Relaxed structures from a DFT study of these cases:
- a 2-atom Ti cluster on bare Si(100), with buckled dimers (p(2×2))
- a single Ti adatom on bare Si(100), with buckled dimers (p(2×2))
- a 3-atom Ti cluster on bare Si(100), with buckled dimers (p(2×2))
- a 4-atom Ti cluster on bare Si(100), with buckled dimers (p(2×2))
- a 5-atom Ti cluster on bare Si(100), with buckled dimers (p(2×2))
- a 6-atom Ti cluster on bare Si(100), with buckled dimers (p(2×2))

They can include metastable forms and reference structures, such as a clean host or a free molecule. Learned potentials proposed many of the starting structures, and made any amorphous part.

A slab (H16Si56Ti3, net moment 4 μB), relaxed in r2SCAN+rVV10 with the first 32 atoms held:
75
Lattice="10.8715 0 0 0 10.8715 0 0 0 27.7" pbc="T T F"
H 0.814 0.798 2.007
H 6.227 0.815 2
H 1.92 1.904 2.007
H 7.338 1.927 2
H 3.515 3.532 2.007
H 8.969 3.509 2
H 4.622 4.638 2.007
H 10.08 4.621 2
H 6.25 6.233 2.007
H 0.791 6.251 2
H 7.356 7.34 2.007
H 1.903 7.362 2
H 3.533 8.945 2
H 8.951 8.968 2.007
H 4.644 10.056 2
H 10.057 10.074 2.007
Si 0 0 2.928
Si 5.436 0 2.928
Si 2.718 2.718 2.928
Si 8.154 2.718 2.928
Si 0 5.436 2.928
Si 5.436 5.436 2.928
Si 2.718 8.154 2.928
Si 8.154 8.154 2.928
Si 4.077 1.359 4.287
Si 9.513 1.359 4.287
Si 1.359 4.077 4.287
Si 6.795 4.077 4.287
Si 4.077 6.795 4.287
Si 9.513 6.795 4.287
Si 1.359 9.513 4.287
Si 6.795 9.513 4.287
Si 8.129 0.009 5.646
Si 0.03 2.687 5.633
Si 5.436 2.713 5.633
Si 8.161 5.427 5.637
Si 2.711 5.46 5.645
Si 0.007 8.153 5.636
Si 5.398 8.194 5.658
Si 2.753 10.833 5.659
Si 4.077 4.081 6.945
Si 6.771 6.803 6.924
Si 9.505 9.513 6.948
Si 1.395 1.327 6.965
Si 6.701 1.303 7.044
Si 9.542 4.046 6.972
Si 1.421 6.891 7.046
Si 4.069 9.521 7.147
Si 8.134 2.639 8.309
Si 2.733 2.718 8.275
Si 0.096 5.434 8.301
Si 5.401 5.489 8.265
Si 8.111 8.158 8.252
Si 0.012 10.845 8.275
Si 5.37 0.049 8.588
Si 2.711 8.191 8.595
Si 6.73 4.132 9.622
Si 9.5 6.851 9.609
Si 9.556 1.27 9.712
Si 1.51 4.09 9.709
Si 4.045 6.624 9.825
Si 6.864 9.471 9.771
Si 4.016 1.585 9.901
Ti 9.472 4.106 9.918
Si 1.199 9.587 9.877
Si 5.933 7.603 10.821
Si 8.75 10.257 10.937
Si 2.026 0.717 10.972
Si 0.288 2.483 11.027
Si 7.653 5.985 11.076
Si 5.061 3.328 11.214
Si 10.403 8.44 11.188
Si 3.108 4.978 11.271
Ti 7.689 3.666 11.943
Ti 10.018 5.79 11.921

A slab (H16Si56Ti3), relaxed in r2SCAN+rVV10 with the first 32 atoms held:
75
Lattice="10.8715 0 0 0 10.8715 0 0 0 27.7" pbc="T T F"
H 0.814 0.798 2.007
H 6.227 0.815 2
H 1.92 1.904 2.007
H 7.338 1.927 2
H 3.515 3.532 2.007
H 8.969 3.509 2
H 4.622 4.638 2.007
H 10.08 4.621 2
H 6.25 6.233 2.007
H 0.791 6.251 2
H 7.356 7.34 2.007
H 1.903 7.362 2
H 3.533 8.945 2
H 8.951 8.968 2.007
H 4.644 10.056 2
H 10.057 10.074 2.007
Si 0 0 2.928
Si 5.436 0 2.928
Si 2.718 2.718 2.928
Si 8.154 2.718 2.928
Si 0 5.436 2.928
Si 5.436 5.436 2.928
Si 2.718 8.154 2.928
Si 8.154 8.154 2.928
Si 4.077 1.359 4.287
Si 9.513 1.359 4.287
Si 1.359 4.077 4.287
Si 6.795 4.077 4.287
Si 4.077 6.795 4.287
Si 9.513 6.795 4.287
Si 1.359 9.513 4.287
Si 6.795 9.513 4.287
Si 8.09 0.065 5.634
Si 10.826 2.754 5.636
Si 8.186 5.41 5.639
Si 0.07 8.085 5.633
Si 5.401 8.199 5.636
Si 2.744 10.84 5.639
Si 5.453 2.701 5.665
Si 2.715 5.439 5.666
Si 9.515 9.511 6.76
Si 1.401 1.415 6.885
Si 6.739 6.753 6.885
Si 4.086 4.068 6.983
Si 6.776 1.378 7.138
Si 9.504 4.077 7.093
Si 1.389 6.766 7.126
Si 4.077 9.522 7.093
Si 0.023 0.022 8.09
Si 8.132 8.131 8.09
Si 2.724 2.698 8.309
Si 5.456 5.43 8.309
Si 5.389 0.015 8.529
Si 8.139 2.765 8.529
Si 0.011 5.391 8.508
Si 2.763 8.143 8.508
Ti 9.519 9.507 9.48
Si 9.549 1.268 9.712
Si 9.48 6.877 9.702
Si 1.277 9.546 9.702
Si 6.886 9.477 9.712
Si 3.94 1.401 9.828
Si 1.352 3.901 9.802
Si 6.753 4.215 9.828
Si 4.253 6.802 9.802
Si 3.402 4.752 10.564
Si 4.979 3.175 11.03
Si 8.094 0.06 11.185
Si 2.221 0.4 11.15
Si 0.419 2.196 11.171
Si 7.754 5.933 11.15
Si 5.958 7.735 11.171
Si 0.09 8.064 11.178
Ti 8.351 8.329 11.655
Ti 10.697 10.675 11.655

A slab (H16Si56Ti3), relaxed in PBEsol with the first 32 atoms held:
75
Lattice="10.8715 0 0 0 10.8715 0 0 0 27.7" pbc="T T F"
H 0.814 0.798 2.007
H 6.227 0.815 2
H 1.92 1.904 2.007
H 7.338 1.927 2
H 3.515 3.532 2.007
H 8.969 3.509 2
H 4.622 4.638 2.007
H 10.08 4.621 2
H 6.25 6.233 2.007
H 0.791 6.251 2
H 7.356 7.34 2.007
H 1.903 7.362 2
H 3.533 8.945 2
H 8.951 8.968 2.007
H 4.644 10.056 2
H 10.057 10.074 2.007
Si 0 0 2.928
Si 5.436 0 2.928
Si 2.718 2.718 2.928
Si 8.154 2.718 2.928
Si 0 5.436 2.928
Si 5.436 5.436 2.928
Si 2.718 8.154 2.928
Si 8.154 8.154 2.928
Si 4.077 1.359 4.287
Si 9.513 1.359 4.287
Si 1.359 4.077 4.287
Si 6.795 4.077 4.287
Si 4.077 6.795 4.287
Si 9.513 6.795 4.287
Si 1.359 9.513 4.287
Si 6.795 9.513 4.287
Si 5.467 2.69 5.635
Si 10.87 2.696 5.636
Si 2.746 5.433 5.63
Si 8.149 5.432 5.629
Si 10.866 8.161 5.638
Si 2.749 10.848 5.641
Si 8.117 0.025 5.658
Si 5.404 8.196 5.656
Si 1.367 1.319 6.931
Si 4.106 4.053 6.927
Si 6.775 6.804 6.921
Si 9.4 3.955 6.987
Si 1.493 6.908 6.969
Si 9.489 9.528 6.951
Si 6.724 1.321 7.107
Si 4.138 9.605 7.117
Si 10.858 5.456 7.998
Si 2.747 2.678 8.203
Si 5.483 5.405 8.244
Si 8.062 8.201 8.267
Si 0.001 10.851 8.26
Si 8.058 2.619 8.547
Si 2.782 8.27 8.491
Si 5.383 0.091 8.685
Si 1.396 4.047 9.519
Si 9.491 6.805 9.476
Si 4.127 6.681 9.693
Si 9.606 1.223 9.773
Si 6.664 4.127 9.826
Si 1.234 9.605 9.82
Si 3.878 1.583 9.919
Ti 9.665 4.215 9.884
Ti 1.191 6.696 9.904
Si 6.997 9.578 9.89
Si 6.203 7.466 10.53
Si 0.358 2.509 11.013
Si 2.924 5.087 11.022
Si 7.925 5.832 11.081
Si 10.357 8.431 11.092
Si 2.003 0.664 11.174
Si 4.78 3.406 11.268
Si 8.8 10.37 11.276
Ti 10.354 5.979 11.756

A slab (H16Si56Ti3), relaxed in rev-vdW-DF2 with the first 32 atoms held:
75
Lattice="10.8715 0 0 0 10.8715 0 0 0 27.7" pbc="T T F"
H 0.814 0.798 2.007
H 6.227 0.815 2
H 1.92 1.904 2.007
H 7.338 1.927 2
H 3.515 3.532 2.007
H 8.969 3.509 2
H 4.622 4.638 2.007
H 10.08 4.621 2
H 6.25 6.233 2.007
H 0.791 6.251 2
H 7.356 7.34 2.007
H 1.903 7.362 2
H 3.533 8.945 2
H 8.951 8.968 2.007
H 4.644 10.056 2
H 10.057 10.074 2.007
Si 0 0 2.928
Si 5.436 0 2.928
Si 2.718 2.718 2.928
Si 8.154 2.718 2.928
Si 0 5.436 2.928
Si 5.436 5.436 2.928
Si 2.718 8.154 2.928
Si 8.154 8.154 2.928
Si 4.077 1.359 4.287
Si 9.513 1.359 4.287
Si 1.359 4.077 4.287
Si 6.795 4.077 4.287
Si 4.077 6.795 4.287
Si 9.513 6.795 4.287
Si 1.359 9.513 4.287
Si 6.795 9.513 4.287
Si 0.003 2.691 5.645
Si 2.748 5.431 5.644
Si 8.142 5.438 5.647
Si 10.869 8.166 5.646
Si 8.121 0.025 5.673
Si 5.464 2.687 5.654
Si 5.407 8.191 5.67
Si 2.745 10.85 5.658
Si 1.369 1.325 6.965
Si 9.404 3.952 7.002
Si 4.109 4.058 6.958
Si 6.776 6.81 6.965
Si 1.478 6.899 6.994
Si 9.498 9.528 6.973
Si 6.718 1.307 7.141
Si 4.131 9.591 7.141
Si 0.009 5.426 8.058
Si 2.762 2.673 8.253
Si 5.462 5.419 8.29
Si 8.095 8.203 8.299
Si 0.002 10.855 8.301
Si 8.068 2.626 8.574
Si 2.785 8.254 8.556
Si 5.402 0.042 8.732
Si 9.496 6.802 9.538
Si 1.406 4.029 9.587
Si 9.574 1.203 9.82
Si 4.168 6.694 9.776
Si 6.651 4.144 9.875
Si 1.27 9.654 9.879
Si 3.894 1.554 9.97
Ti 9.656 4.208 9.975
Ti 1.212 6.671 9.986
Si 6.955 9.453 9.961
Si 0.338 2.476 11.087
Si 2.939 5.089 11.106
Si 6.033 7.522 11.057
Si 7.883 5.854 11.167
Si 10.425 8.45 11.157
Si 2.084 0.622 11.367
Si 4.827 3.348 11.389
Si 8.742 10.36 11.356
Ti 10.347 5.963 11.848

A slab (H16Si56Ti3, net moment 3 μB), relaxed in PBEsol with the first 32 atoms held:
75
Lattice="10.8715 0 0 0 10.8715 0 0 0 27.7" pbc="T T F"
H 0.814 0.798 2.007
H 6.227 0.815 2
H 1.92 1.904 2.007
H 7.338 1.927 2
H 3.515 3.532 2.007
H 8.969 3.509 2
H 4.622 4.638 2.007
H 10.08 4.621 2
H 6.25 6.233 2.007
H 0.791 6.251 2
H 7.356 7.34 2.007
H 1.903 7.362 2
H 3.533 8.945 2
H 8.951 8.968 2.007
H 4.644 10.056 2
H 10.057 10.074 2.007
Si 0 0 2.928
Si 5.436 0 2.928
Si 2.718 2.718 2.928
Si 8.154 2.718 2.928
Si 0 5.436 2.928
Si 5.436 5.436 2.928
Si 2.718 8.154 2.928
Si 8.154 8.154 2.928
Si 4.077 1.359 4.287
Si 9.513 1.359 4.287
Si 1.359 4.077 4.287
Si 6.795 4.077 4.287
Si 4.077 6.795 4.287
Si 9.513 6.795 4.287
Si 1.359 9.513 4.287
Si 6.795 9.513 4.287
Si 8.138 0.006 5.641
Si 0.023 2.695 5.621
Si 5.435 2.713 5.644
Si 8.167 5.425 5.63
Si 2.712 5.453 5.64
Si 0.004 8.154 5.645
Si 5.388 8.202 5.645
Si 2.742 10.849 5.648
Si 6.778 6.821 6.897
Si 1.383 1.344 6.957
Si 6.724 1.296 7.037
Si 9.545 4.044 6.966
Si 4.073 4.09 6.962
Si 1.419 6.864 7.037
Si 9.508 9.522 6.966
Si 4.055 9.531 7.118
Si 5.426 5.494 8.243
Si 8.149 2.648 8.294
Si 2.733 2.707 8.299
Si 0.07 5.433 8.293
Si 8.101 8.174 8.252
Si 0.027 10.862 8.3
Si 5.396 0.015 8.547
Si 2.701 8.188 8.548
Si 6.77 4.157 9.597
Si 9.429 6.81 9.593
Si 9.594 1.346 9.752
Si 1.365 3.996 9.762
Si 4.228 6.839 9.772
Si 6.739 9.363 9.784
Si 4.069 1.522 9.862
Ti 9.456 4.127 9.925
Si 1.19 9.506 9.871
Si 1.828 0.873 10.375
Si 3.464 4.773 10.5
Si 8.809 10.124 10.49
Si 7.479 6.111 11.027
Si 5.172 3.239 11.168
Si 10.336 8.413 11.166
Si 0.223 2.486 11.293
Si 5.806 7.773 11.272
Ti 7.8 3.816 11.891
Ti 9.776 5.795 11.889

A slab (H16Si56Ti3, net moment 2 μB), relaxed in rev-vdW-DF2 with the first 32 atoms held:
75
Lattice="10.8715 0 0 0 10.8715 0 0 0 27.7" pbc="T T F"
H 0.814 0.798 2.007
H 6.227 0.815 2
H 1.92 1.904 2.007
H 7.338 1.927 2
H 3.515 3.532 2.007
H 8.969 3.509 2
H 4.622 4.638 2.007
H 10.08 4.621 2
H 6.25 6.233 2.007
H 0.791 6.251 2
H 7.356 7.34 2.007
H 1.903 7.362 2
H 3.533 8.945 2
H 8.951 8.968 2.007
H 4.644 10.056 2
H 10.057 10.074 2.007
Si 0 0 2.928
Si 5.436 0 2.928
Si 2.718 2.718 2.928
Si 8.154 2.718 2.928
Si 0 5.436 2.928
Si 5.436 5.436 2.928
Si 2.718 8.154 2.928
Si 8.154 8.154 2.928
Si 4.077 1.359 4.287
Si 9.513 1.359 4.287
Si 1.359 4.077 4.287
Si 6.795 4.077 4.287
Si 4.077 6.795 4.287
Si 9.513 6.795 4.287
Si 1.359 9.513 4.287
Si 6.795 9.513 4.287
Si 0.031 2.687 5.641
Si 5.435 2.713 5.649
Si 8.162 5.428 5.643
Si 0.006 8.156 5.649
Si 8.133 0.007 5.66
Si 2.712 5.457 5.659
Si 5.393 8.197 5.665
Si 2.752 10.838 5.666
Si 6.778 6.812 6.933
Si 1.387 1.323 6.988
Si 9.543 4.047 6.984
Si 4.084 4.088 6.98
Si 9.499 9.504 6.979
Si 6.698 1.296 7.065
Si 1.426 6.891 7.063
Si 4.064 9.527 7.161
Si 2.741 2.705 8.307
Si 8.138 2.651 8.318
Si 0.065 5.461 8.318
Si 5.42 5.495 8.294
Si 8.09 8.172 8.291
Si 0.001 10.849 8.315
Si 5.397 0.009 8.622
Si 2.704 8.198 8.621
Si 9.52 1.275 9.739
Si 1.445 4.064 9.723
Si 6.764 4.156 9.663
Si 9.428 6.822 9.662
Si 4.016 1.529 9.918
Si 4.197 6.791 9.859
Si 6.822 9.4 9.85
Si 1.17 9.562 9.921
Ti 9.473 4.124 9.973
Si 3.326 4.884 10.921
Si 2.029 0.679 11.034
Si 8.687 10.291 10.997
Si 0.262 2.46 11.088
Si 5.129 3.245 11.241
Si 7.484 6.089 11.188
Si 10.325 8.456 11.241
Si 5.812 7.795 11.3
Ti 7.735 3.723 11.966
Ti 9.834 5.858 11.983

A slab (H16Si56Ti4), relaxed in r2SCAN+rVV10 with the first 32 atoms held:
76
Lattice="10.8715 0 0 0 10.8715 0 0 0 27.7" pbc="T T F"
H 0.814 0.798 2.007
H 6.227 0.815 2
H 1.92 1.904 2.007
H 7.338 1.927 2
H 3.515 3.532 2.007
H 8.969 3.509 2
H 4.622 4.638 2.007
H 10.08 4.621 2
H 6.25 6.233 2.007
H 0.791 6.251 2
H 7.356 7.34 2.007
H 1.903 7.362 2
H 3.533 8.945 2
H 8.951 8.968 2.007
H 4.644 10.056 2
H 10.057 10.074 2.007
Si 0 0 2.928
Si 5.436 0 2.928
Si 2.718 2.718 2.928
Si 8.154 2.718 2.928
Si 0 5.436 2.928
Si 5.436 5.436 2.928
Si 2.718 8.154 2.928
Si 8.154 8.154 2.928
Si 4.077 1.359 4.287
Si 9.513 1.359 4.287
Si 1.359 4.077 4.287
Si 6.795 4.077 4.287
Si 4.077 6.795 4.287
Si 9.513 6.795 4.287
Si 1.359 9.513 4.287
Si 6.795 9.513 4.287
Si 0.009 2.725 5.63
Si 5.416 2.703 5.641
Si 2.698 5.449 5.648
Si 8.164 5.46 5.641
Si 5.419 8.178 5.648
Si 8.151 10.859 5.63
Si 0.038 8.118 5.661
Si 2.75 10.838 5.661
Si 1.388 1.371 6.925
Si 4.045 4.07 6.943
Si 6.798 6.831 6.943
Si 9.505 9.48 6.925
Si 6.704 1.253 7.002
Si 9.615 4.172 7.001
Si 1.433 6.828 7.114
Si 4.04 9.443 7.115
Si 7.935 2.937 8.004
Si 5.337 5.535 8.19
Si 0.034 10.838 8.168
Si 2.702 2.713 8.302
Si 8.159 8.17 8.302
Si 0.127 5.485 8.558
Si 5.387 10.745 8.558
Si 2.786 8.087 8.68
Si 6.656 4.216 9.494
Si 9.592 1.28 9.557
Si 1.248 9.624 9.709
Si 4.027 1.446 9.773
Si 9.426 6.845 9.773
Ti 7 1.559 9.905
Ti 9.313 3.872 9.905
Si 1.555 4.025 9.88
Si 6.847 9.316 9.88
Si 4.26 6.612 9.954
Si 5.229 3.105 11.05
Si 7.768 5.642 11.05
Si 2.315 0.487 11.126
Si 0.253 2.376 11.075
Si 10.385 8.558 11.125
Si 8.496 10.62 11.075
Si 3.35 4.865 11.408
Si 6.008 7.522 11.407
Ti 0.033 10.839 11.743
Ti 8.694 2.178 11.882

A slab (H16Si56Ti4, net moment 2 μB), relaxed in r2SCAN+rVV10 with the first 32 atoms held:
76
Lattice="10.8715 0 0 0 10.8715 0 0 0 27.7" pbc="T T F"
H 0.814 0.798 2.007
H 6.227 0.815 2
H 1.92 1.904 2.007
H 7.338 1.927 2
H 3.515 3.532 2.007
H 8.969 3.509 2
H 4.622 4.638 2.007
H 10.08 4.621 2
H 6.25 6.233 2.007
H 0.791 6.251 2
H 7.356 7.34 2.007
H 1.903 7.362 2
H 3.533 8.945 2
H 8.951 8.968 2.007
H 4.644 10.056 2
H 10.057 10.074 2.007
Si 0 0 2.928
Si 5.436 0 2.928
Si 2.718 2.718 2.928
Si 8.154 2.718 2.928
Si 0 5.436 2.928
Si 5.436 5.436 2.928
Si 2.718 8.154 2.928
Si 8.154 8.154 2.928
Si 4.077 1.359 4.287
Si 9.513 1.359 4.287
Si 1.359 4.077 4.287
Si 6.795 4.077 4.287
Si 4.077 6.795 4.287
Si 9.513 6.795 4.287
Si 1.359 9.513 4.287
Si 6.795 9.513 4.287
Si 0.006 2.73 5.626
Si 5.414 2.713 5.637
Si 2.699 5.453 5.65
Si 8.154 5.462 5.637
Si 5.415 8.177 5.65
Si 8.146 10.861 5.626
Si 0.04 8.119 5.663
Si 2.749 10.836 5.663
Si 1.381 1.371 6.924
Si 9.505 9.488 6.924
Si 6.7 1.264 6.989
Si 4.05 4.078 6.951
Si 9.604 4.176 6.989
Si 6.791 6.826 6.951
Si 1.437 6.829 7.126
Si 4.039 9.438 7.126
Si 8.068 2.804 8.082
Si 5.38 5.492 8.221
Si 0.026 10.847 8.184
Si 2.694 2.72 8.291
Si 8.152 8.178 8.29
Si 0.103 5.482 8.537
Si 5.391 10.768 8.536
Si 2.791 8.081 8.684
Si 9.543 1.33 9.545
Si 6.717 4.155 9.55
Si 1.247 9.627 9.733
Si 4.006 1.458 9.767
Si 9.414 6.867 9.767
Si 1.555 4.025 9.875
Si 6.847 9.317 9.875
Ti 6.929 1.506 9.965
Ti 9.365 3.944 9.966
Si 4.278 6.596 9.96
Si 2.286 0.507 11.12
Si 0.258 2.391 11.091
Si 5.207 3.087 11.081
Si 7.785 5.666 11.081
Si 10.362 8.59 11.118
Si 8.482 10.614 11.089
Si 3.351 4.835 11.376
Si 6.037 7.523 11.38
Ti 0.032 10.842 11.834
Ti 8.704 2.168 11.877

A slab (H16Si56Ti4, net moment 1 μB), relaxed in r2SCAN+rVV10 with the first 32 atoms held:
76
Lattice="10.8715 0 0 0 10.8715 0 0 0 27.7" pbc="T T F"
H 0.814 0.798 2.007
H 6.227 0.815 2
H 1.92 1.904 2.007
H 7.338 1.927 2
H 3.515 3.532 2.007
H 8.969 3.509 2
H 4.622 4.638 2.007
H 10.08 4.621 2
H 6.25 6.233 2.007
H 0.791 6.251 2
H 7.356 7.34 2.007
H 1.903 7.362 2
H 3.533 8.945 2
H 8.951 8.968 2.007
H 4.644 10.056 2
H 10.057 10.074 2.007
Si 0 0 2.928
Si 5.436 0 2.928
Si 2.718 2.718 2.928
Si 8.154 2.718 2.928
Si 0 5.436 2.928
Si 5.436 5.436 2.928
Si 2.718 8.154 2.928
Si 8.154 8.154 2.928
Si 4.077 1.359 4.287
Si 9.513 1.359 4.287
Si 1.359 4.077 4.287
Si 6.795 4.077 4.287
Si 4.077 6.795 4.287
Si 9.513 6.795 4.287
Si 1.359 9.513 4.287
Si 6.795 9.513 4.287
Si 0.029 2.703 5.634
Si 5.405 2.722 5.641
Si 2.7 5.437 5.639
Si 8.145 5.471 5.641
Si 5.43 8.177 5.639
Si 8.173 10.839 5.634
Si 0.024 8.141 5.666
Si 2.726 10.852 5.666
Si 6.693 1.241 6.945
Si 9.627 4.183 6.944
Si 1.362 1.341 6.994
Si 4.019 4.064 6.979
Si 6.804 6.857 6.979
Si 9.534 9.506 6.994
Si 1.421 6.821 7.072
Si 4.048 9.455 7.072
Si 8.133 2.739 7.992
Si 5.327 5.546 8.208
Si 10.856 0.016 8.339
Si 2.653 2.717 8.35
Si 8.155 8.219 8.35
Si 0.12 5.48 8.515
Si 5.391 10.752 8.515
Si 2.828 8.044 8.571
Si 6.704 4.169 9.439
Si 9.462 1.41 9.664
Si 1.381 9.491 9.702
Si 3.987 1.421 9.789
Ti 6.795 1.596 9.827
Ti 9.276 4.076 9.827
Si 9.45 6.885 9.789
Si 1.426 3.987 9.907
Si 4.235 6.636 9.944
Si 6.885 9.446 9.907
Si 5.11 3.207 11.036
Si 7.666 5.762 11.037
Si 2.451 0.278 11.145
Si 10.593 8.421 11.144
Si 8.284 0.108 11.226
Si 10.765 2.587 11.226
Si 3.267 4.849 11.262
Si 6.024 7.604 11.261
Ti 0.032 10.84 11.319
Ti 7.755 3.119 11.724

A slab (H16Si56Ti4, net moment 2 μB), relaxed in r2SCAN+rVV10 with the first 32 atoms held:
76
Lattice="10.8715 0 0 0 10.8715 0 0 0 27.7" pbc="T T F"
H 0.814 0.798 2.007
H 6.227 0.815 2
H 1.92 1.904 2.007
H 7.338 1.927 2
H 3.515 3.532 2.007
H 8.969 3.509 2
H 4.622 4.638 2.007
H 10.08 4.621 2
H 6.25 6.233 2.007
H 0.791 6.251 2
H 7.356 7.34 2.007
H 1.903 7.362 2
H 3.533 8.945 2
H 8.951 8.968 2.007
H 4.644 10.056 2
H 10.057 10.074 2.007
Si 0 0 2.928
Si 5.436 0 2.928
Si 2.718 2.718 2.928
Si 8.154 2.718 2.928
Si 0 5.436 2.928
Si 5.436 5.436 2.928
Si 2.718 8.154 2.928
Si 8.154 8.154 2.928
Si 4.077 1.359 4.287
Si 9.513 1.359 4.287
Si 1.359 4.077 4.287
Si 6.795 4.077 4.287
Si 4.077 6.795 4.287
Si 9.513 6.795 4.287
Si 1.359 9.513 4.287
Si 6.795 9.513 4.287
Si 2.684 0.044 5.631
Si 8.145 0.016 5.64
Si 2.724 5.421 5.635
Si 10.868 8.137 5.64
Si 5.443 8.155 5.632
Si 5.466 2.707 5.654
Si 10.838 2.746 5.662
Si 8.187 5.396 5.66
Si 6.809 6.771 6.932
Si 9.52 9.53 6.935
Si 4.119 9.603 6.941
Si 1.333 1.4 6.976
Si 4.085 4.068 6.957
Si 1.277 6.686 7.006
Si 6.886 1.424 7.069
Si 9.476 4.02 7.139
Si 2.641 8.218 8.117
Si 8.204 8.104 8.225
Si 10.833 0.031 8.275
Si 2.715 2.747 8.293
Si 5.501 5.389 8.272
Si 5.465 0.116 8.382
Si 0.001 5.322 8.553
Si 8.19 2.667 8.664
Si 4.167 6.813 9.572
Si 6.858 9.426 9.599
Si 1.32 9.573 9.625
Si 4.055 1.514 9.766
Si 9.489 6.888 9.76
Si 9.674 1.197 9.942
Si 1.484 3.935 9.905
Si 6.627 4.073 9.861
Ti 4.048 9.429 9.889
Ti 1.57 6.923 10.083
Si 7.592 5.991 10.851
Si 2.452 0.27 11.048
Si 3.273 5.133 11.141
Si 5.891 7.65 11.148
Si 10.576 8.549 11.12
Si 8.557 10.286 11.188
Si 4.942 3.143 11.321
Si 0.628 2.089 11.401
Ti 5.887 10.123 11.822
Ti 3.446 7.777 11.871

A slab (H16Si56Ti4, net moment 2 μB), relaxed in r2SCAN+rVV10 with the first 32 atoms held:
76
Lattice="10.8715 0 0 0 10.8715 0 0 0 27.7" pbc="T T F"
H 0.814 0.798 2.007
H 6.227 0.815 2
H 1.92 1.904 2.007
H 7.338 1.927 2
H 3.515 3.532 2.007
H 8.969 3.509 2
H 4.622 4.638 2.007
H 10.08 4.621 2
H 6.25 6.233 2.007
H 0.791 6.251 2
H 7.356 7.34 2.007
H 1.903 7.362 2
H 3.533 8.945 2
H 8.951 8.968 2.007
H 4.644 10.056 2
H 10.057 10.074 2.007
Si 0 0 2.928
Si 5.436 0 2.928
Si 2.718 2.718 2.928
Si 8.154 2.718 2.928
Si 0 5.436 2.928
Si 5.436 5.436 2.928
Si 2.718 8.154 2.928
Si 8.154 8.154 2.928
Si 4.077 1.359 4.287
Si 9.513 1.359 4.287
Si 1.359 4.077 4.287
Si 6.795 4.077 4.287
Si 4.077 6.795 4.287
Si 9.513 6.795 4.287
Si 1.359 9.513 4.287
Si 6.795 9.513 4.287
Si 2.699 0.009 5.629
Si 8.154 0.015 5.636
Si 5.407 8.178 5.629
Si 5.465 2.707 5.655
Si 10.828 2.764 5.655
Si 2.712 5.435 5.659
Si 8.181 5.406 5.66
Si 0.029 8.117 5.655
Si 1.335 1.387 6.918
Si 6.784 6.8 6.897
Si 9.533 9.52 6.92
Si 4.095 4.076 6.965
Si 4.027 9.513 6.999
Si 6.898 1.426 7.066
Si 9.517 4.087 7.143
Si 1.312 6.706 7.095
Si 0.012 0.007 8.241
Si 8.175 8.12 8.192
Si 5.409 0.099 8.289
Si 2.708 2.712 8.261
Si 5.503 5.426 8.271
Si 2.667 8.089 8.428
Si 8.231 2.708 8.603
Si 10.865 5.401 8.629
Si 6.871 9.45 9.601
Si 4.034 1.471 9.724
Si 1.286 9.583 9.71
Si 9.753 1.288 9.828
Si 6.725 4.129 9.809
Si 4.205 6.737 9.763
Si 9.375 6.915 9.761
Si 1.372 3.844 9.872
Ti 4.167 9.6 9.937
Si 3.443 4.651 10.595
Si 8.64 10.428 10.996
Si 2.396 0.352 11.067
Si 10.492 8.636 11.092
Si 5.072 3.049 11.168
Si 7.682 5.79 11.204
Si 5.763 7.875 11.181
Si 0.577 2.109 11.369
Ti 8.213 8.029 11.936
Ti 6.221 10.276 11.91
Ti 3.937 9.476 12.524

A slab (H16Si56Ti4, net moment 2 μB), relaxed in r2SCAN+rVV10 with the first 32 atoms held:
76
Lattice="10.8715 0 0 0 10.8715 0 0 0 27.7" pbc="T T F"
H 0.814 0.798 2.007
H 6.227 0.815 2
H 1.92 1.904 2.007
H 7.338 1.927 2
H 3.515 3.532 2.007
H 8.969 3.509 2
H 4.622 4.638 2.007
H 10.08 4.621 2
H 6.25 6.233 2.007
H 0.791 6.251 2
H 7.356 7.34 2.007
H 1.903 7.362 2
H 3.533 8.945 2
H 8.951 8.968 2.007
H 4.644 10.056 2
H 10.057 10.074 2.007
Si 0 0 2.928
Si 5.436 0 2.928
Si 2.718 2.718 2.928
Si 8.154 2.718 2.928
Si 0 5.436 2.928
Si 5.436 5.436 2.928
Si 2.718 8.154 2.928
Si 8.154 8.154 2.928
Si 4.077 1.359 4.287
Si 9.513 1.359 4.287
Si 1.359 4.077 4.287
Si 6.795 4.077 4.287
Si 4.077 6.795 4.287
Si 9.513 6.795 4.287
Si 1.359 9.513 4.287
Si 6.795 9.513 4.287
Si 2.685 0.043 5.636
Si 8.146 0.016 5.641
Si 2.723 5.421 5.631
Si 10.863 8.14 5.64
Si 5.443 8.155 5.632
Si 5.467 2.708 5.652
Si 10.84 2.743 5.662
Si 8.188 5.396 5.66
Si 6.809 6.772 6.933
Si 9.516 9.529 6.947
Si 4.127 9.605 6.948
Si 1.332 1.398 6.986
Si 4.085 4.07 6.954
Si 1.276 6.686 6.999
Si 6.888 1.428 7.069
Si 9.483 4.023 7.141
Si 2.656 8.193 8.105
Si 8.186 8.111 8.237
Si 10.838 0.025 8.292
Si 2.717 2.751 8.294
Si 5.495 5.393 8.27
Si 5.481 0.113 8.395
Si 0.009 5.325 8.559
Si 8.2 2.669 8.666
Si 4.157 6.815 9.57
Si 6.889 9.467 9.629
Si 1.343 9.569 9.644
Si 4.061 1.522 9.765
Si 9.494 6.897 9.754
Si 1.504 3.952 9.91
Si 6.633 4.08 9.86
Ti 4.047 9.433 9.911
Si 9.684 1.2 9.957
Ti 1.592 6.967 10.108
Si 7.601 5.995 10.844
Si 2.479 0.279 11.05
Si 10.575 8.544 11.137
Si 3.297 5.146 11.173
Si 5.904 7.645 11.159
Si 8.559 10.299 11.218
Si 4.945 3.154 11.308
Si 0.655 2.099 11.392
Ti 3.458 7.733 11.868
Ti 5.842 10.06 11.867
